Relaxed surfaces of B4O3N2 (Cm)

Miller indices refer to the conventional cell with roughly a = 4.3 Å, b = 7.5 Å, c = 16.2 Å, beta = 90.0°. A slab's termination, or an adsorbate's site, needn't be the most stable one. Unless it was free, the lattice is the bulk crystal's, which may come from another functional.

A (001) slab (12 B, 6 N and 9 O atoms), relaxed in r2SCAN with the first 5 atoms held:
27
Lattice="4.3432 0 0 2.1719 3.7612 0 0 0 26.0525" pbc="T T F"
O 2.69 0.03 12.654
B 2.156 1.288 12.69
O 5.144 1.447 12.654
B 4.322 2.538 12.69
O 2.972 2.375 12.774
O 2.976 2.368 6.569
O 2.691 0.026 6.708
B 2.159 1.283 6.667
O 5.147 1.444 6.708
B 4.324 2.533 6.667
O 4.313 0.052 9.676
O 2.141 0.986 9.677
B 0.783 1.141 9.676
O 4.591 2.4 9.677
B 5.136 3.654 9.676
B 0.751 1.205 16.022
N 3.647 1.206 16.024
N 1.475 2.459 16.02
B 2.923 2.46 16.021
N 3.648 3.713 16.02
B 5.096 3.713 16.022
B 3.644 1.21 19.449
B 1.473 2.464 19.449
B 3.645 3.718 19.449
N 2.197 1.21 19.45
N 4.368 2.464 19.45
N 2.197 3.718 19.45

A (001) slab (12 B, 6 N and 9 O atoms), relaxed in r2SCAN with the first 6 atoms held:
27
Lattice="4.3432 0 0 2.1719 3.7612 0 0 0 26.2237" pbc="T T F"
B 0.743 1.22 12.933
N 3.638 1.221 12.935
N 1.467 2.473 12.932
B 2.915 2.475 12.932
N 3.64 3.728 12.932
B 5.088 3.728 12.933
O 4.297 0.081 6.501
O 2.125 1.007 6.625
B 0.77 1.167 6.589
O 4.58 2.424 6.625
B 5.119 3.678 6.589
O 2.689 0.033 9.562
B 2.154 1.29 9.596
O 5.142 1.449 9.562
B 4.321 2.54 9.596
O 2.971 2.378 9.672
N 2.218 1.173 16.378
B 3.667 1.171 16.37
B 1.496 2.428 16.369
N 4.39 2.427 16.378
N 2.219 3.68 16.354
B 3.664 3.68 16.369
B 2.207 1.193 19.589
O 0.853 1.355 19.593
O 3.024 2.285 19.594
B 4.378 2.447 19.589
O 4.915 3.701 19.593
